Relaxed surfaces of LiTiIO6 (R-3)

Miller indices refer to the conventional cell with roughly a = 5.1 Å, c = 27.2 Å. A slab's termination, or an adsorbate's site, needn't be the most stable one. Unless it was free, the lattice is the bulk crystal's, which may come from another functional.

A (0001) slab (4 I, 4 Li, 24 O and 4 Ti atoms), relaxed in r2SCAN+rVV10:
36
Lattice="5.094 0 0 -2.547 4.4115 0 0 0 30.8597" pbc="T T F"
O 0.659 1.37 7.346
O -1.69 3.155 7.346
O 1.031 4.297 7.346
Ti 0 2.941 8.099
I 0 0 8.456
O -0.644 1.466 9.451
O 1.599 3.121 9.451
O -0.956 4.236 9.451
Li 2.547 1.471 10.259
Li 0 2.941 11.178
O 3.505 0.174 11.989
O 0.945 1.289 11.989
O 3.191 2.949 11.989
I 0 0 12.992
Ti 2.547 1.471 13.329
O 1.52 0.117 14.096
O 4.233 1.258 14.096
O 1.888 3.036 14.096
O 0.861 1.683 16.764
O -1.52 2.824 16.764
O 0.659 4.316 16.764
Ti 2.547 1.471 17.531
I 0 2.941 17.868
O -0.945 1.652 18.871
O 1.589 2.767 18.871
O -0.644 4.404 18.871
Li 0 0 19.682
Li 2.547 1.471 20.601
O 0.644 1.475 21.408
O -1.591 3.117 21.408
O 0.948 4.231 21.408
I 0 2.941 22.404
Ti 0 0 22.761
O -0.659 1.571 23.513
O 1.516 3.055 23.513
O -0.857 4.197 23.513

A (0001) slab (6 I, 6 Li, 36 O and 6 Ti atoms), relaxed in r2SCAN+rVV10 with the first 18 atoms held:
54
Lattice="5.094 0 0 -2.547 4.4115 0 0 0 40.2712" pbc="T T F"
O 0.861 1.683 16.761
O -1.52 2.824 16.761
O 0.659 4.316 16.761
Ti 2.547 1.471 17.528
I 0 2.941 17.865
O -0.945 1.651 18.867
O 1.589 2.768 18.867
O -0.644 4.404 18.867
Li 0 0 19.673
Li 2.547 1.471 20.598
O 0.644 1.478 21.404
O -1.589 3.114 21.404
O 0.945 4.231 21.404
I 0 2.941 22.406
Ti 0 0 22.743
O -0.659 1.566 23.51
O 1.52 3.058 23.51
O -0.861 4.199 23.51
O 0.659 1.37 7.346
O -1.69 3.155 7.346
O 1.031 4.297 7.346
Ti 0 2.941 8.099
I 0 0 8.456
O -0.644 1.466 9.451
O 1.599 3.121 9.451
O -0.956 4.236 9.451
Li 2.547 1.471 10.259
Li 0 2.941 11.178
O 3.505 0.174 11.989
O 0.945 1.289 11.989
O 3.191 2.949 11.989
I 0 0 12.992
Ti 2.547 1.471 13.329
O 1.52 0.117 14.096
O 4.233 1.258 14.096
O 1.888 3.036 14.096
O 3.408 0.212 26.176
O 1.027 1.354 26.176
O 3.206 2.846 26.176
Ti 0 0 26.942
I 2.547 1.471 27.279
O 1.602 0.181 28.282
O 4.136 1.297 28.282
O 1.903 2.933 28.282
Li 0 2.941 29.093
Li 0 0 30.013
O 3.191 0.005 30.82
O 0.956 1.646 30.82
O 3.495 2.761 30.82
I 2.547 1.471 31.815
Ti 0 2.941 32.172
O 1.888 0.1 32.925
O 4.063 1.585 32.925
O 1.69 2.727 32.925
